Relaxed point defects in InPO4 (Cmcm)

Each is one defect in a periodic cell, named by the atoms that it adds and removes. Nearby atoms may have rearranged, and its site needn't be the most stable one. Unless it was free, the lattice is the bulk crystal's, which may come from another functional.

One O vacancy (In16O63P16, charge +2), loosely relaxed in r2SCAN+rVV10:
95
Lattice="10.6613 0 0 5.3306 -7.9566 -6.7763 5.3306 7.9566 -6.7763" pbc="T T T"
P 13.322 -1.123 -11.877
P 18.66 -1.123 -11.878
O 12.026 -0.188 -11.893
O 14.588 -0.21 -11.864
O 17.393 -0.213 -11.867
O 19.954 -0.184 -11.893
O 13.287 -1.907 -10.589
O 18.693 -1.906 -10.59
O 15.994 2.073 -10.602
O 10.666 2.048 -10.507
In 10.659 -0.097 -10.156
In 15.993 0.021 -10.159
In 13.514 3.99 -10.118
In 18.47 3.984 -10.119
O 10.659 -2.125 -9.851
O 15.99 -2.024 -9.773
O 8.032 1.945 -9.795
O 13.295 1.949 -9.794
O 9.4 -3.791 -8.536
O 11.928 -3.787 -8.537
O 14.721 -3.714 -8.471
O 17.269 -3.71 -8.472
P 10.663 -2.874 -8.542
P 15.994 -2.797 -8.474
O 9.278 0.224 -8.508
O 12.046 0.225 -8.512
O 6.727 0.266 -8.489
O 14.598 0.267 -8.489
P 8.012 1.152 -8.496
P 13.313 1.154 -8.497
O 9.39 4.219 -8.537
O 11.938 4.222 -8.535
P 10.663 5.134 -8.512
O 14.731 4.123 -8.414
O 17.254 4.122 -8.414
P 15.993 5.028 -8.389
O 10.663 -2.067 -7.264
O 15.993 -2.013 -7.182
O 8.035 1.937 -7.208
O 13.289 1.936 -7.207
O 10.662 5.904 -7.213
O 7.805 -5.986 -7.121
O 13.516 -5.985 -7.126
O 15.994 5.719 -7.047
In 8.094 -3.924 -6.866
In 13.231 -3.924 -6.868
In 5.331 0.023 -6.767
In 10.665 -0.018 -6.79
In 8.042 3.971 -6.762
In 13.282 3.97 -6.761
In 15.989 7.73 -6.796
In 10.658 7.937 -6.764
O 10.661 -5.905 -6.423
O 7.98 -1.932 -6.374
O 13.343 -1.929 -6.377
O 5.332 2.049 -6.369
O 10.661 2.023 -6.376
O 7.975 6.048 -6.392
O 13.351 6.048 -6.393
P 10.662 -5.126 -5.132
O 4.048 -4.207 -5.101
O 6.611 -4.194 -5.098
O 9.39 -4.206 -5.13
O 11.933 -4.206 -5.132
P 7.993 -1.153 -5.075
P 13.332 -1.155 -5.075
O 9.286 -0.273 -5.076
O 12.038 -0.277 -5.073
O 6.734 -0.236 -5.056
O 14.59 -0.237 -5.055
P 5.332 2.843 -5.083
P 10.662 2.805 -5.085
O 4.05 3.742 -5.09
O 6.617 3.739 -5.088
O 9.401 3.736 -5.087
O 11.925 3.734 -5.086
P 5.332 -4.787 -4.655
O 8.001 -1.967 -3.795
O 13.329 -1.975 -3.799
O 10.661 2.02 -3.796
O 5.329 2.07 -3.779
In 5.332 0.049 -3.356
In 10.658 -0.027 -3.389
In 8.025 3.978 -3.423
In 13.305 3.979 -3.426
O 5.331 -2.022 -3.026
O 10.664 -2.074 -2.858
O 2.602 1.943 -2.929
O 8.056 1.94 -2.933
O 1.355 0.207 -1.641
O 9.301 0.203 -1.641
O 3.91 0.305 -1.622
O 6.747 0.306 -1.622
P 2.607 1.168 -1.638
P 8.05 1.166 -1.64

One O vacancy (In16O63P16, charge +1, atomic moments summing to 0.6 μB), loosely relaxed in r2SCAN+rVV10:
95
Lattice="10.6613 0 0 5.3306 -7.9566 -6.7763 5.3306 7.9566 -6.7763" pbc="T T T"
In 15.988 -0.007 -13.531
P 13.322 -1.131 -11.872
P 18.66 -1.131 -11.872
O 12.033 -0.206 -11.891
O 14.586 -0.215 -11.855
O 17.393 -0.22 -11.857
O 19.947 -0.204 -11.889
O 13.293 -1.911 -10.58
O 18.688 -1.91 -10.58
O 15.992 2.06 -10.586
O 10.664 2.019 -10.528
In 13.365 3.963 -10.16
In 18.621 3.962 -10.16
In 10.661 -0.05 -10.146
In 15.992 0.024 -10.15
O 10.66 -2.087 -9.798
O 15.989 -2.022 -9.773
O 8.012 1.921 -9.775
O 13.311 1.923 -9.774
O 9.395 -3.768 -8.492
O 11.935 -3.762 -8.493
O 14.726 -3.722 -8.474
O 17.268 -3.716 -8.477
P 10.664 -2.853 -8.495
P 15.995 -2.804 -8.478
O 9.269 0.221 -8.473
O 12.052 0.223 -8.474
O 14.599 0.248 -8.467
O 6.722 0.25 -8.465
P 8.003 1.145 -8.474
P 13.319 1.145 -8.474
O 9.39 4.234 -8.495
O 11.934 4.235 -8.495
O 14.72 4.16 -8.476
O 17.267 4.159 -8.475
P 10.662 5.147 -8.478
P 15.994 5.058 -8.469
O 10.662 -2.054 -7.213
O 15.995 -2.022 -7.186
O 8.02 1.939 -7.19
O 13.307 1.938 -7.189
O 10.664 5.913 -7.174
O 7.832 -6 -7.136
O 13.494 -6 -7.138
O 15.994 5.797 -7.149
In 8.042 -3.937 -6.811
In 13.285 -3.937 -6.81
In 5.328 0.014 -6.758
In 10.662 -0.008 -6.772
In 8.016 3.98 -6.779
In 13.31 3.978 -6.781
In 15.987 7.81 -6.787
O 10.663 -5.903 -6.396
O 7.976 -1.917 -6.374
O 13.348 -1.916 -6.377
O 5.333 2.049 -6.363
O 10.662 2.036 -6.372
O 7.986 6.039 -6.385
O 13.341 6.038 -6.385
P 10.662 -5.117 -5.103
O 4.051 -4.266 -5.131
O 6.611 -4.263 -5.132
O 9.389 -4.206 -5.103
O 11.934 -4.205 -5.104
P 7.986 -1.145 -5.073
P 13.336 -1.146 -5.074
O 9.27 -0.251 -5.073
O 12.05 -0.256 -5.071
O 6.725 -0.226 -5.054
O 14.596 -0.224 -5.055
P 5.333 2.849 -5.081
P 10.664 2.821 -5.081
O 6.613 3.75 -5.087
O 9.396 3.741 -5.083
O 11.933 3.738 -5.082
O 4.056 3.754 -5.091
P 5.332 -5.118 -5.013
O 7.99 -1.96 -3.798
O 13.338 -1.962 -3.8
O 10.661 2.029 -3.794
O 5.329 2.08 -3.776
In 10.659 -0.023 -3.397
In 5.329 0.054 -3.355
In 8.013 3.987 -3.405
In 13.322 3.986 -3.408
O 10.664 -2.068 -2.954
O 5.331 -1.989 -2.972
O 2.626 1.947 -2.943
O 8.033 1.947 -2.945
O 1.36 0.222 -1.66
O 9.294 0.214 -1.662
P 2.619 1.166 -1.654
P 8.038 1.165 -1.655
O 3.915 0.295 -1.631
O 6.74 0.299 -1.631

One P vacancy (In16O64P15, charge -5), loosely relaxed in r2SCAN+rVV10:
95
Lattice="10.6613 0 0 5.3306 -7.9566 -6.7763 5.3306 7.9566 -6.7763" pbc="T T T"
P 13.343 -1.154 -11.91
O 12.064 -0.281 -11.931
O 14.594 -0.225 -11.872
P 18.658 -1.136 -11.806
O 17.396 -0.219 -11.814
O 19.92 -0.239 -11.797
O 10.859 2.065 -10.772
O 16.082 2.071 -10.659
O 13.345 -1.961 -10.634
O 18.634 -1.977 -10.561
In 10.766 0.183 -10.156
In 15.965 0.104 -10.148
In 18.52 -4.006 -10.001
O 10.703 -1.865 -9.794
O 15.99 -1.949 -9.807
O 8.216 2.152 -9.673
O 13.416 1.988 -9.63
O 9.43 -3.734 -8.697
O 11.898 -3.673 -8.588
O 14.594 -3.626 -8.587
P 10.593 -2.784 -8.59
O 6.845 0.343 -8.6
O 17.088 -3.745 -8.467
P 15.891 -2.785 -8.536
P 8.132 1.237 -8.49
O 14.665 4.25 -8.498
O 12.194 0.231 -8.385
O 9.39 0.32 -8.428
O 14.746 0.327 -8.366
P 13.443 1.177 -8.363
P 16.013 5.042 -8.44
O 17.158 4.049 -8.333
O 9.547 4.208 -8.321
O 12.014 4.326 -8.304
P 10.742 5.205 -8.243
O 15.891 -6.203 -7.402
O 10.561 -2.06 -7.256
O 15.85 -1.973 -7.266
O 13.185 -6.15 -7.237
O 7.871 -6.115 -7.061
O 8.022 1.896 -7.117
O 13.376 1.958 -7.068
O 15.959 5.827 -7.119
O 10.698 5.998 -6.969
In 7.949 3.956 -6.855
In 13.052 -4.012 -6.806
In 15.888 7.848 -6.8
In 10.723 -7.821 -6.749
In 5.756 -0.089 -6.722
In 10.82 -0.095 -6.713
In 13.432 4.009 -6.727
O 13.233 -1.872 -6.492
O 7.759 -1.407 -6.451
O 10.583 -5.836 -6.415
O 10.746 1.982 -6.363
O 8.045 5.988 -6.407
O 5.336 1.949 -6.292
O 13.337 6.057 -6.339
In 6.05 -4.971 -6.081
O 14.679 -4.323 -5.729
O 11.682 -4 -5.22
P 10.545 -5.007 -5.122
P 13.425 -1.308 -5.106
O 14.696 -0.357 -5.13
O 9.396 -0.142 -5.064
P 10.685 2.797 -5.092
O 4.063 3.726 -5.056
O 6.594 3.712 -5.087
O 9.394 3.678 -5.137
O 11.938 3.734 -5.063
O 9.206 -4.295 -5.032
P 8.036 -0.952 -5.048
P 5.316 2.804 -5.046
O 12.162 -0.361 -4.927
O 6.812 0.026 -4.793
O 6.303 -3.554 -4.662
O 13.587 -2.257 -3.95
In 4.204 -4.208 -3.75
O 8.171 -1.829 -3.838
O 10.681 2.025 -3.798
O 5.297 2.081 -3.725
In 7.912 -3.909 -3.457
In 5.191 0.02 -3.369
In 7.986 3.946 -3.436
In 10.717 -0.022 -3.305
O 8.019 1.912 -3.002
O 10.776 -2.076 -2.906
O 2.59 1.901 -2.878
O 5.338 -1.977 -2.756
O 9.096 0.008 -1.829
O 6.635 0.201 -1.775
P 7.952 1.054 -1.757
O 1.534 -0.028 -1.747
O 3.967 0.305 -1.612
P 2.6 1.097 -1.58

One P vacancy (In16O64P15, charge -4, atomic moments summing to 0.9 μB), loosely relaxed in r2SCAN+rVV10:
95
Lattice="10.6613 0 0 5.3306 -7.9566 -6.7763 5.3306 7.9566 -6.7763" pbc="T T T"
O 12.062 -0.275 -11.969
P 13.335 -1.163 -11.929
O 14.581 -0.227 -11.878
P 18.654 -1.121 -11.798
O 17.381 -0.223 -11.824
O 19.901 -0.194 -11.78
O 10.98 2.086 -10.801
O 16.046 2.062 -10.719
O 13.334 -1.956 -10.647
O 18.634 -1.953 -10.549
In 15.967 0.099 -10.157
In 10.804 0.204 -10.163
In 7.866 -3.971 -9.994
O 16.008 -1.964 -9.781
O 10.7 -1.849 -9.808
O 8.243 2.148 -9.723
O 13.475 2.027 -9.598
O 9.421 -3.701 -8.688
O 11.892 -3.664 -8.597
O 14.589 -3.645 -8.591
P 10.596 -2.759 -8.596
O 6.867 0.339 -8.635
P 15.879 -2.797 -8.513
O 9.419 0.337 -8.464
P 8.151 1.241 -8.528
O 14.654 4.308 -8.465
O 17.083 -3.77 -8.405
O 12.229 0.246 -8.396
O 14.772 0.332 -8.358
P 16.033 5.046 -8.4
P 13.475 1.195 -8.348
O 17.132 4.01 -8.275
O 9.552 4.181 -8.326
O 12.02 4.331 -8.301
P 10.729 5.188 -8.237
O 10.571 -2.032 -7.262
O 13.131 -6.141 -7.228
O 15.836 -1.989 -7.24
O 7.83 -6.02 -7.117
O 15.769 -6.037 -7.102
O 8.032 1.886 -7.149
O 15.999 5.861 -7.103
O 13.389 1.954 -7.041
In 7.971 3.937 -6.851
O 10.698 5.96 -6.946
In 10.692 -7.873 -6.756
In 13.041 -4.022 -6.814
In 15.838 7.865 -6.758
In 5.766 -0.089 -6.741
In 10.847 -0.073 -6.74
In 13.413 4.009 -6.701
O 10.505 -5.882 -6.48
O 13.252 -1.907 -6.523
O 7.748 -1.479 -6.451
O 8.049 5.978 -6.424
O 5.328 1.924 -6.27
O 10.769 1.984 -6.346
O 13.37 6.068 -6.329
In 6.372 -4.788 -6.106
O 14.775 -4.427 -5.837
O 11.578 -4.008 -5.322
P 10.466 -5.046 -5.192
O 9.09 -4.372 -5.08
P 13.439 -1.373 -5.121
P 8.039 -0.973 -5.07
O 4.025 -0.406 -5.105
O 9.374 -0.118 -5.126
P 10.688 2.779 -5.063
O 9.39 3.649 -5.11
O 6.593 3.7 -5.087
P 5.317 2.793 -5.035
O 4.062 3.715 -5.043
O 11.93 3.736 -5.023
O 12.165 -0.453 -4.908
O 6.806 -0.021 -4.797
O 6.292 -3.457 -4.602
O 13.633 -2.415 -4.043
In 4.282 -4.274 -3.789
O 8.269 -1.812 -3.838
O 10.69 1.98 -3.782
O 5.31 2.072 -3.708
In 7.93 -3.879 -3.405
In 10.636 -0.093 -3.365
In 5.178 0.021 -3.368
In 7.966 3.955 -3.435
O 8.002 1.909 -2.998
O 10.857 -2.093 -2.881
O 2.617 1.923 -2.918
O 5.317 -1.951 -2.722
O 9.124 0.079 -1.765
O 6.626 0.181 -1.773
O 1.349 0.17 -1.69
P 7.917 1.067 -1.748
O 3.86 0.255 -1.608
P 2.565 1.143 -1.618

One In vacancy (In15O64P16, charge -3), loosely relaxed in r2SCAN+rVV10:
95
Lattice="10.6613 0 0 5.3306 -7.9566 -6.7763 5.3306 7.9566 -6.7763" pbc="T T T"
P 13.33 -1.116 -11.83
P 18.66 -1.116 -11.83
O 14.659 -0.259 -11.842
O 17.329 -0.26 -11.843
O 12.169 -0.162 -11.745
O 19.821 -0.163 -11.744
O 13.375 -1.968 -10.56
O 18.614 -1.969 -10.561
O 10.663 2.095 -10.622
O 15.993 2.072 -10.562
In 10.664 0.022 -10.339
In 15.996 0.023 -10.176
In 13.331 3.981 -10.16
In 18.65 3.98 -10.16
O 7.986 1.932 -9.766
O 13.338 1.933 -9.763
O 10.663 -2.014 -9.727
O 15.993 -2.011 -9.734
O 14.722 -3.72 -8.481
O 17.264 -3.72 -8.48
P 15.993 -2.822 -8.466
O 6.732 0.245 -8.458
O 14.597 0.247 -8.459
O 9.284 0.257 -8.482
O 12.044 0.254 -8.482
P 8.014 1.158 -8.472
P 13.313 1.157 -8.47
O 14.705 4.132 -8.516
O 17.275 4.128 -8.517
O 9.389 4.207 -8.46
O 11.931 4.202 -8.459
P 10.661 5.109 -8.468
O 9.389 -3.72 -8.445
O 11.936 -3.719 -8.445
P 10.662 -2.812 -8.449
P 15.992 5.073 -8.406
O 8.032 -6.043 -7.214
O 13.287 -6.041 -7.216
O 10.662 -2.033 -7.151
O 15.993 -2.046 -7.166
O 8.007 1.957 -7.187
O 13.32 1.955 -7.184
O 10.663 5.909 -7.192
O 15.996 5.688 -7.073
In 7.927 -4.041 -6.763
In 13.399 -4.042 -6.763
In 5.334 -0.001 -6.779
In 10.664 0.001 -6.779
In 7.933 4.034 -6.79
In 13.387 4.034 -6.789
O 5.326 -5.661 -6.49
O 10.66 -5.911 -6.362
O 8.003 -1.963 -6.368
O 13.319 -1.964 -6.367
O 5.332 2.044 -6.389
O 10.663 2.035 -6.403
O 8.038 6.036 -6.34
O 13.289 6.036 -6.34
P 5.33 -5.069 -5.145
P 10.661 -5.111 -5.087
O 9.389 -4.208 -5.094
O 11.933 -4.207 -5.095
P 8.012 -1.16 -5.087
P 13.313 -1.16 -5.085
O 9.283 -0.259 -5.079
O 12.044 -0.257 -5.077
O 6.73 -0.247 -5.099
O 14.596 -0.249 -5.1
P 5.331 2.82 -5.091
P 10.661 2.808 -5.101
O 4.059 3.718 -5.076
O 6.602 3.72 -5.075
O 9.387 3.714 -5.104
O 11.934 3.716 -5.103
O 4.044 -4.129 -5.023
O 6.617 -4.13 -5.026
O 7.988 -1.93 -3.79
O 13.339 -1.929 -3.788
O 5.331 2.009 -3.822
O 10.661 2.004 -3.827
In 5.333 -0.026 -3.381
In 2.669 3.979 -3.388
In 7.994 3.979 -3.388
In 10.663 -0.034 -3.222
O 5.333 -2.074 -2.992
O 2.711 1.967 -2.994
O 7.949 1.968 -2.995
O 10.662 -2.106 -2.94
O 1.509 0.155 -1.816
O 9.16 0.162 -1.814
O 3.999 0.26 -1.713
O 6.669 0.254 -1.715
P 2.666 1.112 -1.726
P 7.997 1.113 -1.727
In 5.335 -0.001 -0.002

One In vacancy (In15O64P16, charge -2, atomic moments summing to 0.9 μB), loosely relaxed in r2SCAN+rVV10:
95
Lattice="10.6613 0 0 5.3306 -7.9566 -6.7763 5.3306 7.9566 -6.7763" pbc="T T T"
O 14.652 -0.277 -11.861
O 17.333 -0.277 -11.859
P 13.314 -1.117 -11.837
P 18.672 -1.116 -11.834
O 12.159 -0.155 -11.75
O 19.825 -0.153 -11.745
O 13.365 -1.968 -10.57
O 18.622 -1.968 -10.568
O 10.663 2.082 -10.601
O 15.991 2.054 -10.571
In 10.665 0.001 -10.32
In 15.992 0.002 -10.182
O 7.984 1.942 -9.761
O 13.338 1.944 -9.758
O 10.662 -2.029 -9.743
O 15.991 -2.027 -9.738
O 9.392 -3.728 -8.455
O 11.933 -3.728 -8.455
O 14.721 -3.726 -8.468
O 17.263 -3.728 -8.468
P 10.662 -2.816 -8.46
P 15.992 -2.826 -8.461
O 6.73 0.242 -8.467
O 14.596 0.245 -8.466
O 9.283 0.254 -8.489
O 12.044 0.253 -8.486
P 8.011 1.152 -8.474
P 13.315 1.153 -8.472
O 9.39 4.21 -8.471
O 11.933 4.209 -8.47
O 14.706 4.168 -8.486
O 17.278 4.166 -8.486
P 10.662 5.117 -8.47
P 15.993 5.085 -8.438
O 7.97 -6.038 -7.197
O 13.353 -6.037 -7.196
O 10.662 -2.036 -7.164
O 15.993 -2.045 -7.164
O 8.005 1.945 -7.185
O 13.32 1.947 -7.183
O 10.663 5.899 -7.181
O 15.992 5.747 -7.096
In 7.977 -4.011 -6.784
In 13.346 -4.01 -6.782
In 5.334 -0.001 -6.778
In 10.663 0.001 -6.779
In 7.978 4.007 -6.774
In 13.345 4.01 -6.774
O 5.331 -5.744 -6.469
O 10.661 -5.9 -6.376
O 8.002 -1.949 -6.371
O 13.321 -1.949 -6.37
O 5.331 2.043 -6.389
O 10.662 2.036 -6.392
O 7.981 6.031 -6.354
O 13.344 6.033 -6.352
P 5.331 -5.089 -5.116
P 10.661 -5.118 -5.087
O 4.043 -4.174 -5.068
O 6.618 -4.173 -5.069
O 9.389 -4.211 -5.086
O 11.932 -4.21 -5.086
P 8.01 -1.154 -5.083
P 13.316 -1.153 -5.082
O 9.283 -0.256 -5.07
O 12.044 -0.254 -5.069
O 6.73 -0.243 -5.088
O 14.597 -0.244 -5.088
P 5.331 2.826 -5.094
P 10.662 2.812 -5.093
O 4.059 3.726 -5.087
O 6.602 3.726 -5.087
O 9.391 3.723 -5.097
O 11.932 3.725 -5.097
O 7.986 -1.944 -3.796
O 13.341 -1.943 -3.795
O 5.332 2.028 -3.816
O 10.663 2.021 -3.812
In 7.998 -3.979 -3.387
In 13.324 -3.978 -3.388
In 5.334 -0.002 -3.371
In 2.667 3.978 -3.388
In 7.995 3.978 -3.389
In 10.663 -0.012 -3.237
O 5.332 -2.054 -2.986
O 10.663 -2.093 -2.959
O 2.701 1.968 -2.983
O 7.962 1.968 -2.982
O 1.502 0.146 -1.81
O 9.17 0.153 -1.806
O 3.994 0.281 -1.692
O 6.677 0.275 -1.692
P 2.652 1.113 -1.719
P 8.016 1.114 -1.718
In 5.334 -0.001 0

One interstitial O atom (In16O65P16, charge -2), loosely relaxed in r2SCAN+rVV10:
97
Lattice="10.6613 0 0 5.3306 -7.9566 -6.7763 5.3306 7.9566 -6.7763" pbc="T T T"
P 13.357 -1.189 -11.859
P 18.653 -1.193 -11.86
O 19.968 -0.371 -11.86
O 12.091 -0.272 -11.862
O 14.615 -0.268 -11.86
O 17.411 -0.232 -11.861
O 13.346 -1.983 -10.575
O 18.609 -1.98 -10.568
O 10.408 1.88 -10.556
O 15.92 2.069 -10.581
In 15.987 0.042 -10.164
In 8.059 3.962 -10.174
In 10.713 -0.101 -10.146
O 10.7 -2.149 -9.829
O 15.956 -2.023 -9.815
O 7.868 1.933 -9.792
O 13.26 2.102 -9.649
O 9.215 0.199 -8.593
O 11.976 -3.855 -8.528
O 14.761 -3.738 -8.479
O 17.293 -3.671 -8.496
P 10.741 -2.895 -8.504
P 16.009 -2.792 -8.516
O 6.677 0.24 -8.467
O 14.562 0.278 -8.503
P 7.966 1.122 -8.523
O 9.43 4.219 -8.463
O 14.751 4.237 -8.517
O 9.418 -3.717 -8.425
O 12.017 0.288 -8.444
P 13.282 1.205 -8.444
O 6.645 4.102 -8.413
O 11.962 4.282 -8.444
P 16.071 5.062 -8.437
P 10.68 5.164 -8.426
O 7.932 -5.855 -7.293
O 10.928 -2.054 -7.276
O 16.025 -1.984 -7.247
O 8.063 1.895 -7.23
O 13.202 -6.026 -7.149
O 13.37 1.905 -7.097
O 16.03 5.81 -7.114
O 10.628 5.936 -7.13
In 10.655 -7.915 -6.781
In 13.393 -3.997 -6.765
In 8.07 3.916 -6.768
In 13.381 3.945 -6.799
In 5.381 7.859 -6.798
In 7.916 -3.744 -6.683
In 10.365 -0.112 -6.736
In 15.932 0.023 -6.748
O 8.484 -1.571 -6.541
O 5.081 -6.071 -6.39
O 10.59 -5.888 -6.363
O 13.436 -1.968 -6.364
O 10.726 1.971 -6.383
O 5.365 2.078 -6.379
O 8.016 5.972 -6.366
O 13.279 5.975 -6.374
P 5.306 -5.333 -5.082
P 10.644 -5.084 -5.084
O 6.753 -4.881 -5.079
O 11.986 -4.262 -5.082
O 4.193 -4.205 -5.082
O 9.459 -4.088 -5.083
O 7.038 -2.587 -5.086
P 7.938 -1.192 -5.084
P 13.285 -1.17 -5.083
O 11.932 -0.422 -5.083
O 6.655 -0.193 -5.084
O 14.484 -0.144 -5.083
O 9.085 0.095 -5.082
P 10.729 2.737 -5.084
P 5.376 2.853 -5.083
O 6.67 3.727 -5.083
O 9.444 3.666 -5.083
O 11.983 3.677 -5.084
O 4.119 3.78 -5.084
O 13.44 -1.967 -3.803
O 10.728 1.97 -3.785
O 5.364 2.073 -3.79
O 8.48 -1.578 -3.626
In 7.914 -3.744 -3.483
In 10.364 -0.115 -3.429
In 5.27 0.019 -3.418
In 2.718 3.947 -3.369
In 8.07 3.917 -3.399
O 2.707 1.908 -3.069
O 10.928 -2.057 -2.891
O 5.368 -1.989 -2.921
O 8.062 1.898 -2.935
O 6.676 0.242 -1.7
O 3.899 0.276 -1.666
O 12.016 0.29 -1.723
P 2.62 1.205 -1.723
O 9.213 0.197 -1.575
P 7.965 1.122 -1.644

One interstitial O atom (In16O65P16, charge -1, atomic moments summing to 0.9 μB), loosely relaxed in r2SCAN+rVV10:
97
Lattice="10.6613 0 0 5.3306 -7.9566 -6.7763 5.3306 7.9566 -6.7763" pbc="T T T"
P 13.352 -1.17 -11.854
P 18.654 -1.184 -11.863
O 12.083 -0.254 -11.858
O 14.618 -0.256 -11.855
O 19.965 -0.35 -11.866
O 17.411 -0.226 -11.866
O 13.332 -1.958 -10.565
O 18.62 -1.962 -10.565
O 15.937 2.071 -10.583
O 10.445 1.893 -10.538
In 10.692 -0.106 -10.15
In 16.012 0.036 -10.163
In 8.048 3.953 -10.169
In 8.029 -3.996 -10.145
O 10.672 -2.137 -9.778
O 15.97 -2.028 -9.813
O 7.915 1.924 -9.763
O 13.284 2.061 -9.671
O 11.959 -3.802 -8.465
O 14.745 -3.743 -8.488
O 17.274 -3.689 -8.479
P 10.695 -2.884 -8.456
P 15.993 -2.796 -8.513
O 6.72 0.22 -8.462
O 9.263 0.219 -8.507
O 12.063 0.247 -8.461
O 14.606 0.294 -8.488
P 7.995 1.127 -8.482
O 9.419 4.226 -8.47
O 14.742 4.211 -8.504
O 11.954 4.259 -8.458
P 16.046 5.065 -8.462
P 10.678 5.157 -8.452
O 9.399 -3.754 -8.416
P 13.318 1.191 -8.449
O 17.298 4.129 -8.44
O 7.927 -5.956 -7.266
O 13.242 -6.024 -7.17
O 10.771 -2.048 -7.206
O 15.973 -1.984 -7.247
O 8.028 1.91 -7.191
O 16.02 5.831 -7.153
O 10.641 5.943 -7.164
O 13.332 1.905 -7.109
In 10.661 -7.918 -6.782
In 13.406 -3.999 -6.759
In 5.334 0.031 -6.757
In 10.609 -0.014 -6.763
In 8.043 3.945 -6.77
In 13.36 3.949 -6.789
In 5.375 7.867 -6.798
In 7.928 -3.905 -6.722
O 8.259 -1.681 -6.573
O 5.128 -6.051 -6.377
O 10.594 -5.884 -6.37
O 13.377 -1.965 -6.364
O 10.685 2.044 -6.385
O 5.336 2.079 -6.373
O 8.01 5.997 -6.366
O 13.286 5.982 -6.375
O 6.962 -2.521 -5.21
P 5.314 -5.32 -5.064
P 10.649 -5.085 -5.087
O 11.98 -4.253 -5.085
O 4.197 -4.203 -5.068
O 9.436 -4.101 -5.09
P 7.934 -1.19 -5.069
P 13.335 -1.169 -5.077
O 12.036 -0.315 -5.07
O 9.237 -0.163 -5.135
O 14.582 -0.215 -5.083
O 6.747 -0.115 -5.076
P 10.691 2.797 -5.075
P 5.35 2.859 -5.079
O 6.639 3.743 -5.081
O 9.415 3.717 -5.069
O 11.958 3.712 -5.069
O 4.09 3.781 -5.078
O 6.761 -4.816 -5.05
O 13.407 -1.97 -3.797
O 10.68 1.993 -3.798
O 5.339 2.079 -3.785
O 8.309 -1.659 -3.602
In 7.951 -3.811 -3.445
In 10.505 -0.08 -3.422
In 5.334 0.024 -3.408
In 8.016 3.947 -3.383
O 2.67 1.915 -3.055
O 5.377 -2.014 -2.965
O 8.024 1.911 -2.966
O 10.831 -2.082 -2.949
O 1.377 0.231 -1.742
O 6.709 0.23 -1.695
O 3.927 0.268 -1.697
P 7.986 1.132 -1.672
P 2.634 1.163 -1.74
O 9.255 0.228 -1.637

One interstitial P atom (In16O64P17, charge +5), loosely relaxed in r2SCAN+rVV10:
97
Lattice="10.6613 0 0 5.3306 -7.9566 -6.7763 5.3306 7.9566 -6.7763" pbc="T T T"
In 16.007 -0.026 -13.52
P 13.335 -1.134 -11.856
P 18.661 -1.142 -11.854
O 19.921 -0.227 -11.881
O 12.057 -0.24 -11.835
O 14.603 -0.214 -11.85
O 17.397 -0.205 -11.839
O 13.364 -1.962 -10.589
O 18.674 -1.935 -10.559
O 10.587 2.059 -10.583
O 15.96 2.168 -10.524
In 10.62 -0.043 -10.258
In 15.993 0.114 -10.287
In 18.641 3.814 -10.16
O 13.263 1.941 -10.02
O 10.613 -2.069 -9.73
O 16.089 -1.91 -9.736
O 7.81 1.722 -9.668
P 13.262 1.146 -8.774
O 14.58 0.265 -8.665
P 16.054 -2.837 -8.589
O 12.072 0.19 -8.642
O 9.402 4.177 -8.545
O 11.94 4.201 -8.531
O 14.688 4.181 -8.485
O 17.252 4.208 -8.502
P 10.658 5.117 -8.533
P 15.97 5.115 -8.489
O 9.405 -3.744 -8.376
O 11.974 -3.695 -8.442
O 6.682 -3.615 -8.388
O 14.767 -3.576 -8.39
P 10.68 -2.815 -8.421
O 9.43 0.282 -8.39
P 8.217 1.192 -8.335
O 6.985 -0.048 -8.111
O 13.318 1.892 -7.396
O 13.333 -5.94 -7.164
O 16.164 -1.777 -7.166
O 10.652 5.887 -7.236
O 15.971 5.884 -7.189
O 10.701 -2.001 -7.133
O 8.1 1.998 -7.105
O 7.94 -6.294 -7.029
P 6.787 -0.997 -6.954
In 8.081 -4.319 -6.757
In 10.926 0.036 -6.805
In 8.045 4.109 -6.82
In 13.272 4.053 -6.805
In 5.365 7.933 -6.767
In 13.303 -3.914 -6.747
In 14.748 0.518 -6.602
O 8.026 -1.882 -6.529
O 5.344 -5.907 -6.391
O 5.472 1.97 -6.431
O 10.766 2.035 -6.356
O 8.01 6.11 -6.412
O 13.29 6.056 -6.377
O 10.573 -5.889 -6.331
O 13.512 -1.778 -6.302
O 6.811 -0.288 -5.542
O 4.065 3.6 -5.166
O 6.624 3.764 -5.155
P 5.315 -5.117 -5.107
P 10.65 -5.055 -5.079
O 4.052 -4.18 -5.099
O 6.611 -4.179 -5.127
O 11.939 -4.18 -5.09
O 9.397 -4.077 -5.089
O 9.363 -0.184 -5.138
P 5.413 2.813 -5.145
P 10.704 2.844 -5.068
O 9.43 3.745 -5.099
O 11.998 3.736 -5.058
P 8.2 -1.086 -5.049
O 12.043 -0.288 -4.99
P 13.283 -1.218 -4.886
O 3.842 -0.206 -4.73
O 5.439 1.988 -3.874
O 7.905 -1.841 -3.842
O 10.692 2.062 -3.771
O 13.249 -2.079 -3.688
In 7.995 -3.942 -3.397
In 2.814 3.974 -3.417
In 7.965 3.963 -3.431
In 10.687 0.051 -3.286
In 5.345 0.045 -3.203
O 5.363 -2.028 -3.046
O 10.548 -2.031 -2.998
O 8.025 1.949 -2.977
O 2.696 1.98 -2.821
O 1.432 0.116 -1.718
O 9.287 0.281 -1.652
P 8.028 1.202 -1.651
O 3.956 0.177 -1.646
O 6.759 0.271 -1.637
P 2.669 1.045 -1.637
